Relaxed crystal structures

Li2Co3O5 (P-1), relaxed in r2SCAN+U:
{"group": "P-1", "cell": {"a": 2.828, "b": 5.736, "c": 10.379, "alpha": 96.69, "beta": 97.44, "gamma": 90.84}, "sites": [["Li", "2i", 0.206, 0.0976, 0.4018], ["Li", "2i", 0.3864, 0.7076, 0.7894], ["Co", "1a", 0, 0, 0], ["Co", "1c", 0, 0.5, 0], ["Co", "2i", 0.2048, 0.6014, 0.4031], ["Co", "2i", 0.386, 0.1994, 0.7936], ["O", "2i", 0.113, 0.5751, 0.2163], ["O", "2i", 0.1145, 0.0261, 0.1948], ["O", "2i", 0.2943, 0.1718, 0.6052], ["O", "2i", 0.2973, 0.625, 0.5905], ["O", "2i", 0.4709, 0.2606, 0.9812]]}

LiCo2TeO6 (R3), relaxed in r2SCAN+U:
{"group": "R3", "cell": {"a": 5.004, "c": 13.977}, "sites": [["Li", "3a", 0, 0, 0.365], ["Co", "3a", 0, 0, 0.6351], ["Co", "3a", 0, 0, 0.8325], ["Te", "3a", 0, 0, 0.1536], ["O", "9b", 0.3233, 0.0236, 0.2364], ["O", "9b", 0.6834, 0.9775, 0.75]]}
